Relaxed structures: I-42m Cu2HgSiTe4(001) on Fm-3m Xe(100)

1 cell of Cu2HgSiTe4(001) on 2 of Xe(100), with [100] along [001]; the film is strained by +0.0% and +0.0% in the plane and +0.0% along its normal. The learned potential PET-MAD placed the film on the substrate, for up to three pairs of terminations. DFT then relaxed up to 6 Å on each side of the interface, with the rest of the substrate held and the rest of the film rigid, and the same atoms of each slab alone.

The interface (8 Cu, 4 Hg, 4 Si, 16 Te and 12 Xe atoms), relaxed in r2SCAN+rVV10:
44
Lattice="4.3282 4.3282 0 -4.3282 4.3282 0 0 0 53.76" pbc="T T F"
Xe 2.141 2.17 6.932
Xe 2.141 6.498 6.932
Xe -0.011 4.323 10.091
Xe 4.317 4.323 10.091
Xe -2.164 2.164 13.21
Xe 2.164 2.164 13.21
Xe 0 0 16.271
Xe 0 4.328 16.271
Xe -2.156 2.165 19.435
Xe -2.141 6.492 19.436
Xe 0.017 0.06 22.587
Xe 0.03 4.285 22.579
Te -2.37 2.403 25.848
Cu 2.184 4.332 25.755
Te -1.897 6.264 25.848
Hg 0.031 2.174 27.398
Si 0.031 6.502 27.501
Te 0.04 4.498 29.077
Te 0.015 8.505 29.077
Cu -2.137 4.339 30.42
Cu 2.189 4.336 30.422
Te -1.945 2.17 31.769
Te 2.014 2.177 31.774
Si 0.032 2.17 33.371
Hg 0.037 6.495 33.37
Te 0.03 0.185 34.967
Te 0.023 4.15 34.97
Cu -2.139 4.336 36.32
Cu 2.191 4.339 36.319
Te -1.945 6.498 37.667
Te 2.014 6.505 37.673
Hg 0.037 2.167 39.268
Si 0.032 6.498 39.269
Te 0.03 4.513 40.865
Te 0.023 8.478 40.868
Cu -2.137 4.339 42.217
Cu 2.189 4.336 42.218
Te -1.978 2.186 43.564
Te 2.041 2.161 43.567
Si 0.029 2.171 45.125
Hg 0.031 6.495 45.29
Te -0.202 0.269 46.786
Te 0.276 4.071 46.787
Cu -2.126 4.34 46.813

The strained slab of I-42m Cu2HgSiTe4(001) alone (8 Cu, 4 Hg, 4 Si and 16 Te atoms), relaxed in r2SCAN+rVV10:
32
Lattice="4.3282 4.3282 0 -4.3282 4.3282 0 0 0 34.56" pbc="T T F"
Te -2.378 2.406 6.805
Cu 2.193 4.339 6.757
Te -1.892 6.272 6.806
Hg 0.028 2.168 8.357
Si 0.03 6.5 8.463
Te 0.04 4.495 10.037
Te 0.015 8.503 10.039
Cu -2.137 4.338 11.382
Cu 2.19 4.334 11.383
Te -1.945 2.169 12.73
Te 2.014 2.175 12.736
Si 0.032 2.168 14.332
Hg 0.037 6.493 14.331
Te 0.031 0.184 15.928
Te 0.024 4.149 15.932
Cu -2.139 4.334 17.282
Cu 2.191 4.338 17.28
Te -1.945 6.497 18.629
Te 2.014 6.503 18.634
Hg 0.037 2.165 20.23
Si 0.032 6.497 20.231
Te 0.031 4.512 21.827
Te 0.024 8.477 21.83
Cu -2.137 4.338 23.179
Cu 2.19 4.334 23.18
Te -1.978 2.184 24.526
Te 2.041 2.16 24.529
Si 0.029 2.17 26.087
Hg 0.031 6.494 26.252
Te -0.202 0.267 27.748
Te 0.276 4.069 27.749
Cu -2.126 4.339 27.775
